Relaxed surfaces of VCuZn2Ni12 (P4/mmm)

Miller indices refer to the conventional cell with roughly a = 3.5 Å, c = 14.0 Å. A slab's termination, or an adsorbate's site, needn't be the most stable one. Unless it was free, the lattice is the bulk crystal's, which may come from another functional.

A (114) slab (6 Cu, 72 Ni, 6 V and 12 Zn atoms, net moment 27.3 μB), relaxed in r2SCAN:
96
Lattice="4.9815 0 0 0 17.2084 0 0 0 24.7546" pbc="T T F"
Zn 0 2.862 7.166
Zn 0 11.446 7.16
Cu 2.491 7.151 7.292
Ni 1.236 13.622 7.326
Ni 3.746 13.622 7.326
Ni 0 15.745 7.3
Ni 1.246 0.693 7.358
Ni 3.735 0.693 7.358
Ni 2.491 2.859 7.352
Ni 1.257 5.015 7.369
Ni 3.724 5.015 7.369
Ni 0 7.16 7.367
Ni 1.245 9.286 7.356
Ni 3.736 9.286 7.356
Ni 2.491 11.445 7.387
V 2.491 15.75 7.377
V 0 14.341 9.249
Ni 0 1.435 9.324
Ni 1.23 3.574 9.321
Ni 3.752 3.574 9.321
Ni 2.491 5.717 9.346
Ni 1.249 7.844 9.333
Ni 3.733 7.844 9.333
Ni 0 10.041 9.315
Ni 1.238 12.184 9.345
Ni 3.743 12.184 9.345
Ni 2.491 14.303 9.326
Ni 1.246 16.447 9.315
Ni 3.735 16.447 9.315
Zn 2.491 1.427 9.367
Cu 0 5.712 9.362
Zn 2.491 9.995 9.376
Ni 0 12.879 11.349
Ni 1.242 14.999 11.328
Ni 3.74 14.999 11.328
Ni 1.244 2.146 11.373
Ni 3.738 2.146 11.373
Ni 0 4.272 11.362
Cu 2.491 4.273 11.36
Ni 1.248 6.414 11.358
Ni 3.734 6.414 11.358
Zn 0 8.577 11.358
Ni 2.491 8.57 11.384
Ni 1.243 10.76 11.394
Ni 3.738 10.76 11.394
V 2.491 12.876 11.363
Zn 0 17.201 11.362
Ni 2.491 17.173 11.366
Ni 1.243 0.7 13.397
Ni 3.739 0.7 13.397
Cu 0 2.841 13.394
Ni 2.491 2.843 13.393
Ni 1.247 4.968 13.382
Ni 3.734 4.968 13.382
Ni 0 7.15 13.388
Zn 2.491 7.121 13.393
Ni 1.249 9.324 13.426
Ni 3.733 9.324 13.426
V 0 11.446 13.392
Ni 2.491 11.444 13.406
Ni 1.248 13.562 13.361
Ni 3.734 13.562 13.361
Zn 2.491 15.745 13.396
Ni 0 15.752 13.371
Ni 0 1.397 15.409
Cu 2.491 1.403 15.393
Ni 1.261 3.541 15.433
Ni 3.72 3.541 15.433
Zn 0 5.688 15.388
Ni 2.491 5.679 15.431
Ni 1.244 7.876 15.439
Ni 3.737 7.876 15.439
Ni 0 10.019 15.429
Ni 1.253 12.138 15.41
Ni 3.729 12.138 15.41
Zn 0 14.327 15.379
Ni 2.491 14.281 15.44
Ni 1.242 16.478 15.421
Ni 3.739 16.478 15.421
V 2.491 9.982 15.506
Ni 1.233 2.099 17.385
Ni 3.748 2.099 17.385
Ni 0 4.255 17.403
Ni 1.244 6.421 17.397
Ni 3.737 6.421 17.397
V 0 8.572 17.378
Ni 1.255 10.701 17.429
Ni 3.726 10.701 17.429
Ni 0 12.878 17.368
Ni 1.246 15.037 17.398
Ni 3.736 15.037 17.398
Ni 2.491 17.162 17.387
Ni 2.491 8.578 17.454
Cu 0 17.172 17.462
Zn 2.491 4.252 17.588
Zn 2.491 12.876 17.595

A (001) slab (1 Cu, 12 Ni, 1 V and 2 Zn atoms, net moment 4.3 μB), relaxed in r2SCAN with the first 8 atoms held:
16
Lattice="3.5224 0 0 0 3.5224 0 0 0 26.8023" pbc="T T F"
Cu 0 0 10.788
Ni 1.761 1.761 10.788
Ni 1.761 0 12.523
Ni 0 1.761 12.523
Zn 0 0 14.282
Ni 1.761 1.761 14.296
Ni 1.761 0 16.084
Ni 0 1.761 16.084
Zn 0 0 7.225
Ni 1.761 1.761 7.393
Ni 1.761 0 9.044
Ni 0 1.761 9.044
V 0 0 17.816
Ni 1.761 1.761 17.824
Ni 1.761 0 19.46
Ni 0 1.761 19.46

A (113) slab (5 Cu, 60 Ni, 5 V and 10 Zn atoms, net moment 23.1 μB), relaxed in r2SCAN with the first 32 atoms held:
80
Lattice="4.9815 0 0 2.4907 15.8966 0 0 0 25.2999" pbc="T T F"
Ni 2.491 15.48 10.584
Zn 4.981 15.492 10.59
Ni 3.736 13.316 10.842
Ni 6.227 13.316 10.842
V 2.491 11.214 11.133
Ni 4.981 11.214 11.133
Ni 3.736 9.111 11.425
Ni 6.227 9.111 11.425
Ni 2.491 6.947 11.683
Zn 4.981 6.935 11.677
Ni 1.245 4.797 11.949
Ni 3.736 4.797 11.949
Cu 2.491 2.68 12.233
Ni 4.981 2.68 12.233
Ni 1.245 0.563 12.516
Ni 3.736 0.563 12.516
Zn 2.491 14.321 12.788
Ni 4.981 14.31 12.782
Ni 3.736 12.145 13.041
Ni 6.227 12.145 13.041
Ni 2.491 10.043 13.332
V 4.981 10.043 13.332
Ni 1.245 7.94 13.623
Ni 3.736 7.94 13.623
Zn 2.491 5.764 13.875
Ni 4.981 5.776 13.881
Ni 1.245 3.626 14.147
Ni 3.736 3.626 14.147
Ni 2.491 1.509 14.431
Cu 4.981 1.509 14.431
Ni 3.736 15.289 14.715
Ni 6.227 15.289 14.715
Zn 4.981 9.285 7.283
Ni 2.491 9.221 7.421
Ni 1.237 7.126 7.623
Ni 3.745 7.126 7.623
Cu 2.491 5.002 7.824
Ni 4.981 5.021 7.897
Ni 1.258 2.896 8.173
Ni 3.724 2.896 8.173
Zn 4.981 0.735 8.257
Ni 2.491 0.761 8.423
Ni 3.74 14.504 8.709
Ni 6.223 14.504 8.709
Ni 2.491 12.379 8.952
V 4.981 12.379 8.999
Ni 3.742 10.289 9.194
Ni 6.221 10.289 9.194
Zn 2.491 8.088 9.539
Ni 4.981 8.126 9.49
Ni 1.247 5.945 9.761
Ni 3.734 5.945 9.761
Ni 2.491 3.841 10.043
Cu 4.981 3.837 10.059
Ni 1.228 1.713 10.302
Ni 3.753 1.713 10.302
Zn 4.981 13.159 14.948
Ni 2.491 13.125 15.006
Ni 3.728 10.995 15.235
Ni 6.235 10.995 15.235
Ni 4.981 8.896 15.515
V 2.491 8.871 15.595
Ni 1.241 6.757 15.79
Ni 3.74 6.757 15.79
Zn 4.981 4.517 16.139
Ni 2.491 4.565 16.107
Ni 1.27 2.413 16.31
Ni 3.712 2.413 16.31
Ni 4.981 0.313 16.585
Cu 2.491 0.318 16.658
Ni 3.736 14.105 16.865
Ni 6.227 14.105 16.865
Ni 4.981 11.974 17.094
Zn 2.491 12.009 17.327
Ni 3.727 9.845 17.414
Ni 6.236 9.845 17.414
V 4.981 7.758 17.599
Ni 2.491 7.776 17.721
Ni 1.246 5.702 17.894
Ni 3.735 5.702 17.894

A (112) slab (5 Cu, 60 Ni, 5 V and 10 Zn atoms, net moment 22.8 μB), relaxed in r2SCAN:
80
Lattice="4.9815 0 0 0 14.889 0 0 0 26.3048" pbc="T T F"
Zn 0 9.901 7.271
Ni 2.491 9.863 7.426
Ni 1.243 0.278 7.961
Ni 3.739 0.278 7.961
Ni 1.238 7.847 7.951
Ni 3.743 7.847 7.951
Ni 2.491 13.15 8.445
Ni 0 5.819 8.538
Cu 2.491 5.801 8.454
V 0 13.173 8.538
Ni 1.237 11.147 9.026
Ni 3.744 11.147 9.026
Ni 1.268 3.785 9.092
Ni 3.714 3.785 9.092
Zn 0 1.713 9.521
Ni 2.491 1.668 9.565
Ni 0 9.081 9.657
Zn 2.491 9.054 9.719
Ni 1.24 14.428 10.194
Ni 3.742 14.428 10.194
Ni 1.248 6.984 10.257
Ni 3.733 6.984 10.257
V 2.491 12.374 10.75
Cu 0 4.949 10.848
Ni 2.491 4.95 10.827
Ni 0 12.362 10.784
Ni 1.239 2.885 11.368
Ni 3.743 2.885 11.368
Ni 1.243 10.35 11.426
Ni 3.738 10.35 11.426
Ni 0 0.808 11.938
Zn 2.491 0.825 11.941
Zn 0 8.24 12.01
Ni 2.491 8.243 12.032
Ni 1.249 13.586 12.52
Ni 3.733 13.586 12.52
Ni 1.248 6.167 12.597
Ni 3.734 6.167 12.597
Ni 0 4.111 13.152
Cu 2.491 4.111 13.152
V 0 11.556 13.152
Ni 2.491 11.556 13.152
Ni 1.248 2.056 13.708
Ni 3.734 2.056 13.708
Ni 1.249 9.526 13.785
Ni 3.733 9.526 13.785
Zn 0 14.872 14.294
Ni 2.491 14.868 14.273
Ni 0 7.414 14.367
Zn 2.491 7.398 14.363
Ni 1.239 5.337 14.936
Ni 3.743 5.337 14.936
Ni 1.243 12.762 14.878
Ni 3.738 12.762 14.878
Cu 0 3.273 15.456
Ni 2.491 3.272 15.478
Ni 0 10.75 15.521
V 2.491 10.737 15.555
Ni 1.248 1.238 16.047
Ni 3.733 1.238 16.047
Ni 1.24 8.684 16.11
Ni 3.742 8.684 16.11
Ni 0 14.031 16.647
Zn 2.491 14.058 16.585
Ni 2.491 6.554 16.74
Zn 0 6.509 16.784
Ni 1.268 4.437 17.213
Ni 3.714 4.437 17.213
Ni 1.237 11.965 17.279
Ni 3.744 11.965 17.279
Ni 0 2.403 17.767
V 0 9.939 17.767
Cu 2.491 2.421 17.85
Ni 2.491 9.962 17.86
Ni 1.243 7.944 18.343
Ni 3.739 7.944 18.343
Ni 1.238 0.375 18.353
Ni 3.743 0.375 18.353
Ni 2.491 13.248 18.878
Zn 0 13.21 19.034

A (114) slab (4 Cu, 48 Ni, 4 V and 8 Zn atoms, net moment 15.5 μB), relaxed in RPBE:
64
Lattice="5.0921 0 0 0 17.6011 0 0 0 20.8489" pbc="T T F"
Zn 0 2.923 7.152
Zn 0 11.735 7.152
Cu 2.546 7.323 7.271
Ni 1.271 13.97 7.346
Ni 3.822 13.97 7.346
Ni 0 16.116 7.322
Ni 1.283 0.691 7.362
Ni 3.81 0.691 7.362
Ni 2.546 2.926 7.358
Ni 1.283 5.133 7.38
Ni 3.809 5.133 7.38
Ni 0 7.328 7.373
Ni 1.27 9.508 7.353
Ni 3.822 9.508 7.353
Ni 2.546 11.728 7.407
V 2.546 16.12 7.454
Ni 0 10.294 9.343
V 0 14.676 9.3
Ni 0 1.475 9.375
Zn 2.546 1.456 9.426
Ni 1.256 3.659 9.375
Ni 3.837 3.659 9.375
Cu 0 5.853 9.416
Ni 2.546 5.864 9.396
Ni 1.282 8.027 9.378
Ni 3.81 8.027 9.378
Zn 2.546 10.233 9.41
Ni 1.27 12.498 9.414
Ni 3.823 12.498 9.414
Ni 2.546 14.655 9.394
Ni 1.278 16.817 9.379
Ni 3.814 16.817 9.379
Zn 0 0.002 11.439
Cu 2.546 4.382 11.433
Zn 0 8.779 11.423
Ni 1.277 15.338 11.435
Ni 3.816 15.338 11.435
Ni 1.264 2.208 11.471
Ni 3.828 2.208 11.471
Ni 0 4.371 11.453
Ni 1.291 6.576 11.473
Ni 3.802 6.576 11.473
Ni 2.546 8.761 11.474
Ni 1.268 11.019 11.47
Ni 3.824 11.019 11.47
Ni 0 13.181 11.454
V 2.546 13.16 11.549
Ni 2.546 17.542 11.506
V 0 11.716 13.395
Ni 0 16.108 13.442
Ni 1.276 0.727 13.496
Ni 3.816 0.727 13.496
Ni 2.546 2.907 13.475
Ni 1.263 5.102 13.469
Ni 3.829 5.102 13.469
Ni 0 7.309 13.491
Ni 1.263 9.544 13.486
Ni 3.829 9.544 13.486
Ni 2.546 11.72 13.527
Ni 1.276 13.866 13.503
Ni 3.817 13.866 13.503
Cu 0 2.912 13.578
Zn 2.546 7.312 13.697
Zn 2.546 16.101 13.697

A (114) slab with N added as an adsorbate (4 Cu, 1 N, 48 Ni, 4 V and 8 Zn atoms, net moment 16.7 μB), relaxed in RPBE with the first 32 atoms held:
65
Lattice="5.0921 0 0 0 17.6011 0 0 0 20.8489" pbc="T T F"
Zn 0 2.923 5.902
Zn 0 11.735 5.902
Cu 2.546 7.323 6.021
Ni 1.283 0.691 6.112
Ni 3.81 0.691 6.112
Ni 2.546 2.926 6.108
Ni 1.283 5.133 6.13
Ni 3.809 5.133 6.13
Ni 0 7.328 6.123
Ni 1.27 9.508 6.103
Ni 3.822 9.508 6.103
Ni 1.271 13.97 6.096
Ni 3.822 13.97 6.096
Ni 0 16.116 6.072
Ni 2.546 11.728 6.157
V 2.546 16.12 6.204
Ni 0 1.475 8.125
Ni 1.256 3.659 8.125
Ni 3.837 3.659 8.125
Ni 2.546 5.864 8.146
Ni 1.282 8.027 8.128
Ni 3.81 8.027 8.128
Ni 0 10.294 8.093
V 0 14.676 8.05
Ni 2.546 14.655 8.144
Ni 1.278 16.817 8.129
Ni 3.814 16.817 8.129
Zn 2.546 1.456 8.176
Cu 0 5.853 8.166
Zn 2.546 10.233 8.16
Ni 1.27 12.498 8.164
Ni 3.823 12.498 8.164
Zn 0 0.007 10.188
Ni 1.262 2.209 10.222
Ni 3.83 2.209 10.222
Ni 0 4.37 10.201
Cu 2.546 4.376 10.177
Ni 1.291 6.57 10.213
Ni 3.801 6.57 10.213
Zn 0 8.779 10.207
Ni 1.266 11.016 10.22
Ni 3.826 11.016 10.22
Ni 0 13.221 10.158
Ni 1.281 15.357 10.186
Ni 3.811 15.357 10.186
Ni 2.546 8.772 10.253
V 2.546 13.16 10.288
Ni 2.546 17.553 10.256
Ni 1.274 0.726 12.249
Ni 3.818 0.726 12.249
Ni 2.546 2.892 12.226
Ni 1.267 5.064 12.216
Ni 3.825 5.064 12.216
Ni 0 7.207 12.233
Ni 2.546 11.76 12.238
Ni 1.279 13.907 12.242
Ni 3.813 13.907 12.242
Ni 0 16.122 12.197
Cu 0 2.894 12.334
Ni 1.302 9.476 12.339
Ni 3.79 9.476 12.339
V 0 11.746 12.255
Zn 2.546 7.264 12.413
Zn 2.546 16.124 12.451
N 0 10.339 13.319

A (114) slab with N added as an adsorbate (4 Cu, 1 N, 48 Ni, 4 V and 8 Zn atoms, net moment 15.8 μB), relaxed in RPBE with the first 32 atoms held:
65
Lattice="5.0921 0 0 0 17.6011 0 0 0 20.8489" pbc="T T F"
Zn 0 2.923 5.902
Zn 0 11.735 5.902
Cu 2.546 7.323 6.021
Ni 1.283 0.691 6.112
Ni 3.81 0.691 6.112
Ni 2.546 2.926 6.108
Ni 1.283 5.133 6.13
Ni 3.809 5.133 6.13
Ni 0 7.328 6.123
Ni 1.27 9.508 6.103
Ni 3.822 9.508 6.103
Ni 1.271 13.97 6.096
Ni 3.822 13.97 6.096
Ni 0 16.116 6.072
Ni 2.546 11.728 6.157
V 2.546 16.12 6.204
Ni 0 1.475 8.125
Ni 1.256 3.659 8.125
Ni 3.837 3.659 8.125
Ni 2.546 5.864 8.146
Ni 1.282 8.027 8.128
Ni 3.81 8.027 8.128
Ni 0 10.294 8.093
V 0 14.676 8.05
Ni 2.546 14.655 8.144
Ni 1.278 16.817 8.129
Ni 3.814 16.817 8.129
Zn 2.546 1.456 8.176
Cu 0 5.853 8.166
Zn 2.546 10.233 8.16
Ni 1.27 12.498 8.164
Ni 3.823 12.498 8.164
Zn 0 0.008 10.186
Ni 1.266 2.209 10.222
Ni 3.832 2.209 10.221
Ni 0.006 4.368 10.2
Cu 2.552 4.378 10.18
Ni 1.3 6.568 10.218
Ni 3.81 6.57 10.216
Zn 0.019 8.777 10.176
Ni 2.55 8.755 10.226
Ni 1.255 11.019 10.225
Ni 3.808 11.02 10.248
Ni 5.089 13.194 10.183
Ni 1.275 15.347 10.183
Ni 3.812 15.349 10.179
V 2.546 13.158 10.284
Ni 2.547 17.55 10.254
Ni 1.274 0.733 12.248
Ni 3.816 0.735 12.248
Ni 2.55 2.901 12.227
Ni 1.271 5.072 12.218
Ni 3.841 5.078 12.215
Ni 0.019 7.26 12.23
Ni 3.856 9.462 12.209
V 5.041 11.769 12.243
Ni 1.264 13.94 12.221
Ni 3.794 13.9 12.227
Ni 5.085 16.134 12.19
Cu 0.004 2.902 12.333
Ni 1.317 9.446 12.323
Zn 2.569 7.256 12.434
Ni 2.574 11.716 12.379
Zn 2.544 16.133 12.448
N 1.143 10.97 13.284
